Relaxed structures: Fm-3m Al(110) on Fm-3m K2PdCl6(110)

6 cells of Al(110) on 1 of K2PdCl6(110), with [1-1-1] along [1-10]; the film is strained by −1.3% and −1.3% in the plane and +1.4% along its normal. The learned potential PET-MAD placed the film on the substrate, for up to three pairs of terminations. DFT then relaxed up to 6 Å on each side of the interface, with the rest of the substrate held and the rest of the film rigid, and the same atoms of each slab alone.

The interface (54 Al, 42 Cl, 14 K and 7 Pd atoms), relaxed in r2SCAN+rVV10:
117
Lattice="6.8025 0 0 0 9.6202 0 0 0 50.4" pbc="T T F"
Cl 1.656 9.618 6.563
Cl 5.132 9.614 6.572
Pd 6.799 0.001 8.168
Cl 6.799 2.328 8.179
Cl 6.799 7.295 8.19
K 3.401 2.217 8.353
K 3.4 7.41 8.35
Cl 1.621 0.005 9.848
Cl 5.181 0.003 9.85
Cl 1.77 4.808 9.908
Cl 5.024 4.808 9.901
K 6.802 2.396 11.589
Cl 3.398 2.49 11.599
Pd 3.4 4.81 11.572
Cl 3.401 7.13 11.595
K 6.802 7.227 11.59
Cl 1.76 4.81 13.22
Cl 5.043 4.81 13.22
Cl 1.642 0 13.338
Cl 5.161 0 13.338
Pd 0 0 14.98
Cl 0 2.322 14.98
K 3.401 2.405 14.98
K 3.401 7.215 14.98
Cl 0 7.299 14.98
Cl 1.642 0 16.621
Cl 5.161 0 16.621
Cl 1.76 4.81 16.739
Cl 5.043 4.81 16.739
K 0 2.405 18.381
Cl 3.401 2.488 18.381
Pd 3.401 4.81 18.381
Cl 3.401 7.132 18.381
K 0 7.215 18.381
Cl 1.76 4.81 20.023
Cl 5.043 4.81 20.023
Cl 1.642 0 20.141
Cl 5.161 0 20.141
Pd 0 0 21.782
Cl 0 2.322 21.782
K 3.401 2.405 21.782
K 3.401 7.215 21.782
Cl 0 7.299 21.782
Cl 1.642 0 23.424
Cl 5.161 0 23.424
Cl 1.76 4.81 23.542
Cl 5.043 4.81 23.542
K 0.04 2.425 24.98
K 6.772 7.179 24.976
Cl 3.458 2.497 25.175
Pd 3.402 4.821 25.233
Cl 3.34 7.146 25.16
Cl 1.714 4.779 26.969
Cl 5.099 4.89 26.966
Cl 5.218 9.417 26.977
Cl 1.601 0.216 27.2
K 3.564 2.448 28.19
K 3.27 7.272 28.185
Pd 6.654 0.308 28.683
Cl 0.662 6.857 30.133
Cl 4.8 0.124 30.162
Cl 1.346 1.104 30.333
Cl 5.983 3.651 30.519
Al 0.373 2.183 32.135
Al 0.561 6.771 32.323
Al 5.122 4.959 32.362
Al 5.013 0.356 32.453
Al 2.761 3.575 32.594
Al 2.777 8.389 32.656
Al 5.1 7.476 33.726
Al 2.8 5.98 33.843
Al 0.458 9.226 33.776
Al 2.735 1.169 33.879
Al 5.056 2.695 33.91
Al 0.506 4.402 33.896
Al 5.043 0.322 35.346
Al 0.502 1.956 35.338
Al 5.031 5.185 35.339
Al 0.499 6.803 35.32
Al 2.766 3.574 35.36
Al 2.779 8.367 35.385
Al 2.766 1.165 36.769
Al 5.039 2.77 36.772
Al 0.491 4.375 36.767
Al 2.766 5.974 36.771
Al 5.038 7.572 36.772
Al 0.504 9.186 36.772
Al 5.034 0.365 38.244
Al 0.499 1.969 38.244
Al 2.767 3.572 38.244
Al 5.034 5.175 38.244
Al 0.499 6.779 38.244
Al 2.767 8.382 38.244
Al 2.767 1.166 39.696
Al 5.035 2.77 39.696
Al 0.5 4.373 39.696
Al 2.767 5.976 39.696
Al 5.035 7.58 39.696
Al 0.5 9.183 39.696
Al 5.034 0.363 41.088
Al 0.499 1.967 41.088
Al 2.767 3.57 41.088
Al 5.034 5.173 41.088
Al 0.499 6.777 41.088
Al 2.767 8.38 41.088
Al 2.763 1.162 42.563
Al 5.03 2.765 42.563
Al 0.495 4.368 42.563
Al 2.763 5.972 42.563
Al 5.03 7.575 42.563
Al 0.495 9.178 42.563
Al 5.029 0.361 43.915
Al 0.494 1.964 43.915
Al 2.761 3.568 43.915
Al 5.029 5.171 43.915
Al 0.494 6.775 43.915
Al 2.761 8.378 43.915

The slab of Fm-3m K2PdCl6(110) alone (42 Cl, 14 K and 7 Pd atoms), relaxed in r2SCAN+rVV10:
63
Lattice="6.8025 0 0 0 9.6202 0 0 0 38.4" pbc="T T F"
Cl 1.656 9.618 7.381
Cl 5.132 9.614 7.39
Pd 6.799 0.001 8.986
Cl 6.799 2.328 8.997
Cl 6.799 7.295 9.008
K 3.401 2.217 9.171
K 3.4 7.41 9.168
Cl 1.621 0.005 10.666
Cl 5.181 0.003 10.668
Cl 1.77 4.808 10.726
Cl 5.024 4.808 10.719
K 6.802 2.396 12.408
Cl 3.398 2.49 12.417
Pd 3.4 4.81 12.391
Cl 3.401 7.13 12.413
K 6.802 7.227 12.408
Cl 1.76 4.81 14.038
Cl 5.043 4.81 14.038
Cl 1.642 0 14.156
Cl 5.161 0 14.156
Pd 0 0 15.798
Cl 0 2.322 15.798
K 3.401 2.405 15.798
K 3.401 7.215 15.798
Cl 0 7.299 15.798
Cl 1.642 0 17.439
Cl 5.161 0 17.439
Cl 1.76 4.81 17.557
Cl 5.043 4.81 17.557
K 0 2.405 19.199
Cl 3.401 2.488 19.199
Pd 3.401 4.81 19.199
Cl 3.401 7.132 19.199
K 0 7.215 19.199
Cl 1.76 4.81 20.841
Cl 5.043 4.81 20.841
Cl 1.642 0 20.959
Cl 5.161 0 20.959
Pd 0 0 22.6
Cl 0 2.322 22.6
K 3.401 2.405 22.6
K 3.401 7.215 22.6
Cl 0 7.299 22.6
Cl 1.642 0 24.242
Cl 5.161 0 24.242
Cl 1.76 4.81 24.36
Cl 5.043 4.81 24.36
K 0.002 2.395 25.996
Cl 3.398 2.49 25.984
Pd 3.402 4.81 26.009
Cl 3.402 7.131 25.986
K 6.802 7.226 25.998
Cl 1.773 4.81 27.673
Cl 5.029 4.808 27.676
Cl 1.624 9.617 27.732
Cl 5.182 9.619 27.731
K 3.4 2.214 29.236
K 3.399 7.412 29.238
Cl 0.005 2.326 29.393
Cl 0.001 7.293 29.398
Pd 0 9.619 29.413
Cl 1.658 -0.001 31.019
Cl 5.139 0.003 31.01

The strained slab of Fm-3m Al(110) alone (54 Al atoms), relaxed in r2SCAN+rVV10:
54
Lattice="6.8025 0 0 0 9.6202 0 0 0 25.6" pbc="T T F"
Al 5.036 0.367 7.082
Al 0.501 1.97 7.081
Al 2.769 3.573 7.081
Al 5.037 5.176 7.082
Al 0.502 6.78 7.082
Al 2.769 8.383 7.082
Al 2.769 1.169 8.443
Al 5.037 2.772 8.443
Al 0.502 4.375 8.443
Al 2.769 5.979 8.443
Al 5.037 7.582 8.443
Al 0.502 9.186 8.443
Al 5.037 0.367 9.909
Al 0.502 1.971 9.909
Al 2.769 3.574 9.909
Al 5.037 5.178 9.909
Al 0.502 6.781 9.909
Al 2.77 8.384 9.909
Al 2.77 1.17 11.321
Al 5.038 2.773 11.321
Al 0.503 4.376 11.321
Al 2.77 5.98 11.321
Al 5.038 7.583 11.321
Al 0.503 9.187 11.321
Al 5.039 0.369 12.794
Al 0.504 1.972 12.794
Al 2.771 3.575 12.794
Al 5.039 5.179 12.794
Al 0.504 6.782 12.794
Al 2.771 8.386 12.794
Al 2.772 1.17 14.246
Al 5.039 2.773 14.246
Al 0.504 4.377 14.246
Al 2.772 5.98 14.246
Al 5.039 7.583 14.246
Al 0.504 9.187 14.246
Al 5.039 0.367 15.638
Al 0.504 1.97 15.638
Al 2.771 3.574 15.638
Al 5.039 5.177 15.638
Al 0.504 6.78 15.638
Al 2.771 8.384 15.638
Al 2.767 1.165 17.113
Al 5.034 2.769 17.113
Al 0.499 4.372 17.113
Al 2.767 5.975 17.113
Al 5.034 7.579 17.113
Al 0.499 9.182 17.113
Al 5.033 0.365 18.465
Al 0.498 1.968 18.465
Al 2.766 3.571 18.465
Al 5.033 5.175 18.465
Al 0.498 6.778 18.465
Al 2.766 8.382 18.465
